Relaxed surfaces of LiMgAg3 (P21/m)

Miller indices refer to the conventional cell with roughly a = 4.9 Å, b = 4.8 Å, c = 7.8 Å, beta = 108.1°. A slab's termination, or an adsorbate's site, needn't be the most stable one. Unless it was free, the lattice is the bulk crystal's, which may come from another functional.

A (010) slab (18 Ag, 6 Li and 6 Mg atoms), relaxed in r2SCAN:
30
Lattice="4.9685 0 0 -2.4737 7.26 0 0 0 26.2199" pbc="T T F"
Li 2.181 5.19 7.081
Mg 2.151 2.11 7.161
Ag 4.627 0.76 7.282
Ag -0.291 3.615 7.318
Ag -0.333 6.505 7.284
Ag 2.803 3.627 9.535
Ag 2.866 0.753 9.597
Li 0.31 2.096 9.595
Mg 0.378 5.095 9.597
Ag -2.104 6.5 9.585
Ag 4.59 0.739 11.935
Mg 2.123 2.182 11.936
Ag -0.356 3.631 11.918
Li 2.2 5.153 11.936
Ag -0.375 6.524 11.931
Ag 2.87 0.736 14.289
Li 0.295 2.107 14.284
Ag 2.85 3.629 14.302
Mg 0.371 5.078 14.284
Ag -2.095 6.521 14.285
Ag 4.599 0.76 16.635
Mg 2.117 2.165 16.623
Li 2.185 5.164 16.625
Ag -0.371 6.507 16.623
Ag -0.308 3.633 16.684
Ag 2.828 0.755 18.936
Ag 2.786 3.645 18.902
Ag -2.132 6.5 18.937
Li 0.314 2.07 19.139
Mg 0.343 5.15 19.059

A (20-1) slab (30 Ag, 10 Li and 10 Mg atoms), relaxed in r2SCAN:
50
Lattice="4.7279 0 0 0 14.5201 0 0 0 25.1089" pbc="T T F"
Li 3.546 9.326 7.194
Ag 3.546 0.769 7.333
Ag 3.546 6.454 7.33
Mg 3.546 12.418 7.252
Ag 3.546 3.606 7.445
Li 1.182 5.179 7.806
Mg 1.182 2.124 7.887
Ag 1.182 13.788 7.947
Ag 1.182 7.997 7.979
Ag 1.182 10.905 7.952
Ag 3.546 8.023 9.672
Ag 3.546 10.88 9.664
Ag 3.546 13.758 9.726
Li 3.546 2.095 9.787
Mg 3.546 5.104 9.762
Ag 1.182 3.632 10.395
Mg 1.182 9.441 10.437
Li 1.182 12.422 10.382
Ag 1.182 0.735 10.453
Ag 1.182 6.521 10.481
Ag 3.546 0.736 12.172
Ag 3.546 3.624 12.197
Ag 3.546 6.528 12.168
Li 3.546 9.356 12.224
Mg 3.546 12.328 12.193
Mg 1.182 2.184 12.916
Li 1.182 5.157 12.885
Ag 1.182 7.985 12.941
Ag 1.182 10.889 12.912
Ag 1.182 13.777 12.937
Ag 3.546 7.992 14.627
Li 3.546 2.091 14.727
Mg 3.546 5.072 14.672
Ag 3.546 10.881 14.714
Ag 3.546 13.778 14.656
Mg 1.182 9.409 15.347
Li 1.182 12.418 15.322
Ag 1.182 0.755 15.383
Ag 1.182 3.632 15.445
Ag 1.182 6.49 15.437
Ag 3.546 6.516 17.13
Ag 3.546 0.725 17.162
Ag 3.546 3.608 17.157
Mg 3.546 12.389 17.222
Li 3.546 9.334 17.303
Ag 1.182 10.907 17.664
Ag 1.182 8.059 17.779
Ag 1.182 13.744 17.776
Mg 1.182 2.095 17.857
Li 1.182 5.187 17.915

A (10-1) slab (18 Ag, 6 Li and 6 Mg atoms), relaxed in r2SCAN:
30
Lattice="4.7279 0 0 0 7.6767 0 0 0 27.6976" pbc="T T F"
Li 3.546 2.042 7.194
Ag 1.182 0.566 7.574
Mg 3.546 5.011 8.102
Ag 1.182 3.315 8.31
Ag 3.546 0.007 9.04
Ag 1.182 6.01 9.247
Ag 3.546 2.766 9.941
Mg 1.182 1.134 10.245
Ag 3.546 5.496 10.899
Li 1.182 3.982 11.114
Li 3.546 0.48 11.89
Ag 1.182 6.626 12.088
Mg 3.546 3.336 12.788
Ag 1.182 1.701 13.027
Ag 3.546 6.083 13.721
Ag 1.182 4.426 13.977
Ag 3.546 1.132 14.67
Mg 1.182 7.173 14.91
Ag 3.546 3.884 15.609
Li 1.182 2.352 15.808
Li 3.546 6.527 16.583
Ag 1.182 5.013 16.798
Mg 3.546 1.699 17.453
Ag 1.182 0.067 17.756
Ag 3.546 4.499 18.45
Ag 1.182 2.826 18.657
Ag 3.546 7.194 19.388
Mg 1.182 5.499 19.596
Ag 3.546 2.267 20.123
Li 1.182 0.791 20.503

A (112) slab (30 Ag, 10 Li and 10 Mg atoms), relaxed in r2SCAN:
50
Lattice="6.8585 0 0 -2.1321 11.2206 0 0 0 23.621" pbc="T T F"
Mg 2.115 6.169 7.23
Li -1.439 10.66 7.189
Ag 5.569 1.724 7.277
Ag 3.745 3.88 7.341
Li -1.003 5.717 7.284
Ag 0.26 8.251 7.438
Ag 0.924 3.515 7.534
Mg 2.336 10.235 7.499
Ag 2.756 1.292 7.581
Ag 4.209 8.057 7.642
Ag 0.558 1.332 9.398
Ag 3.861 5.787 9.443
Ag 0.198 10.312 9.395
Mg 5.653 3.569 9.45
Li 2.09 8.058 9.566
Li 2.632 3.157 9.705
Ag 0.89 5.444 9.725
Ag 4.52 0.919 9.801
Mg -0.903 7.638 9.833
Ag 4.197 9.927 9.756
Ag 2.006 9.937 11.628
Mg 2.353 0.93 11.67
Ag 0.583 3.172 11.665
Ag 3.799 7.682 11.652
Li 5.668 5.424 11.771
Li 6.257 0.574 11.851
Ag 4.484 2.826 11.956
Mg 2.713 5.068 11.951
Ag 0.928 7.281 11.993
Ag -0.865 9.536 11.969
Ag 0.546 5.079 13.82
Mg 3.837 9.58 13.788
Ag 4.176 0.554 13.896
Li 2.435 2.841 13.916
Ag -1.263 7.291 13.865
Li 0.844 9.16 14.055
Ag 1.206 0.211 14.178
Mg 6.272 2.429 14.171
Ag 4.508 4.666 14.223
Ag 2.737 6.906 14.226
Ag 2.31 4.706 16.04
Ag -1.274 9.161 15.979
Ag 4.143 2.482 16.087
Mg 0.598 6.983 16.122
Ag 2.675 8.968 16.183
Li 6.07 0.281 16.338
Ag 1.322 2.118 16.28
Ag -0.503 4.274 16.344
Li 4.374 6.559 16.432
Mg 0.819 11.049 16.392

A (100) slab (18 Ag, 6 Li and 6 Mg atoms), relaxed in r2SCAN:
30
Lattice="4.7279 0 0 0 7.6699 0 0 0 27.789" pbc="T T F"
Mg 3.546 4.78 7.315
Ag 1.182 6.316 7.595
Li 3.546 1.752 8.023
Ag 1.182 3.563 8.355
Ag 3.546 6.875 9.097
Ag 1.182 0.869 9.282
Ag 3.546 4.072 10.034
Li 1.182 5.806 10.188
Ag 3.546 1.371 10.912
Mg 1.182 2.975 11.192
Mg 3.546 6.282 11.897
Ag 1.182 0.239 12.137
Li 3.546 3.478 12.942
Ag 1.182 5.163 13.058
Ag 3.546 0.778 13.761
Ag 1.182 2.427 14.028
Ag 3.546 5.712 14.731
Li 1.182 7.397 14.847
Ag 3.546 2.966 15.652
Mg 1.182 4.593 15.892
Mg 3.546 0.23 16.597
Ag 1.182 1.834 16.877
Li 3.546 5.069 17.601
Ag 1.182 6.803 17.755
Ag 3.546 2.336 18.506
Ag 1.182 3.999 18.692
Ag 3.546 7.312 19.434
Li 1.182 1.453 19.766
Ag 3.546 4.559 20.194
Mg 1.182 6.095 20.474

A (11-3) slab (30 Ag, 10 Li and 10 Mg atoms), relaxed in r2SCAN:
50
Lattice="6.8585 0 0 2.1473 11.2317 0 0 0 23.6415" pbc="T T F"
Li 2.858 9.023 7.117
Ag 4.164 2.24 7.282
Mg 6.039 4.481 7.257
Ag 2.37 0.08 7.369
Li 2.963 4.89 7.406
Ag 7.717 6.885 7.444
Mg 6.591 9.452 7.465
Ag 6.324 0.407 7.578
Ag 1.3 2.63 7.608
Ag 4.914 7.089 7.65
Li 4.233 0.464 9.444
Ag 0.933 4.85 9.421
Ag 4.515 9.351 9.429
Ag 5.974 2.602 9.47
Mg 2.746 7.092 9.479
Ag 8.422 9.689 9.696
Mg 1.227 0.731 9.821
Ag 3.067 3.004 9.797
Ag 4.86 5.219 9.787
Li 6.586 7.413 9.843
Mg 6.297 9.723 11.648
Ag 5.954 0.72 11.671
Li 0.959 3.089 11.658
Ag 2.693 5.208 11.677
Ag 4.481 7.473 11.674
Ag 3.037 1.115 11.97
Mg 4.841 3.343 11.993
Ag 6.657 5.594 11.968
Ag 1.587 7.859 11.964
Li 3.32 9.977 11.983
Mg 0.905 1.104 13.82
Li 4.552 5.654 13.798
Ag 8.071 10.062 13.844
Ag 2.716 3.378 13.946
Ag 6.278 7.847 13.855
Li 4.758 1.371 14.197
Ag 6.623 3.716 14.212
Mg 1.534 5.975 14.163
Ag 3.347 8.217 14.22
Ag 5.164 10.464 14.171
Ag 6.224 5.978 15.991
Ag 2.98 10.437 16.034
Ag 2.667 1.428 16.063
Mg 4.547 3.615 16.176
Ag 3.421 6.182 16.197
Li 8.175 8.177 16.236
Ag 6.621 1.755 16.273
Mg 5.099 8.586 16.384
Ag 6.974 10.826 16.359
Li 1.421 4.044 16.524

A (10-3) slab (30 Ag, 10 Li and 10 Mg atoms), relaxed in r2SCAN:
50
Lattice="4.7279 0 0 0 14.3964 0 0 0 25.3148" pbc="T T F"
Li 1.182 8.776 7.141
Mg 1.182 2.933 7.202
Ag 1.182 0.051 7.308
Ag 1.182 11.6 7.319
Ag 1.182 5.736 7.366
Li 3.546 1.282 8.048
Ag 3.546 10.079 8.027
Ag 3.546 4.24 8.087
Mg 3.546 7.138 8.078
Ag 3.546 12.934 8.056
Ag 1.182 1.552 9.718
Ag 1.182 7.286 9.701
Ag 1.182 10.137 9.703
Mg 1.182 13.045 9.729
Li 1.182 4.497 9.77
Mg 3.546 2.886 10.604
Ag 3.546 5.784 10.6
Ag 3.546 8.665 10.587
Li 3.546 11.423 10.602
Ag 3.546 14.372 10.606
Li 1.182 0.213 12.238
Ag 1.182 2.981 12.209
Ag 1.182 5.865 12.228
Mg 1.182 8.756 12.189
Ag 1.182 11.642 12.188
Ag 3.546 1.475 13.087
Ag 3.546 4.36 13.106
Li 3.546 7.128 13.077
Ag 3.546 10.095 13.127
Mg 3.546 12.981 13.126
Ag 1.182 1.556 14.715
Mg 1.182 4.455 14.71
Ag 1.182 7.365 14.709
Li 1.182 10.314 14.713
Ag 1.182 13.072 14.728
Li 3.546 2.843 15.545
Ag 3.546 0.055 15.614
Ag 3.546 5.789 15.597
Mg 3.546 8.692 15.586
Ag 3.546 11.6 15.612
Mg 1.182 0.202 17.237
Ag 1.182 3.1 17.228
Li 1.182 6.058 17.266
Ag 1.182 8.803 17.259
Ag 1.182 11.658 17.288
Ag 3.546 1.605 17.949
Ag 3.546 7.29 18.007
Ag 3.546 10.137 17.996
Mg 3.546 4.407 18.113
Li 3.546 12.961 18.174
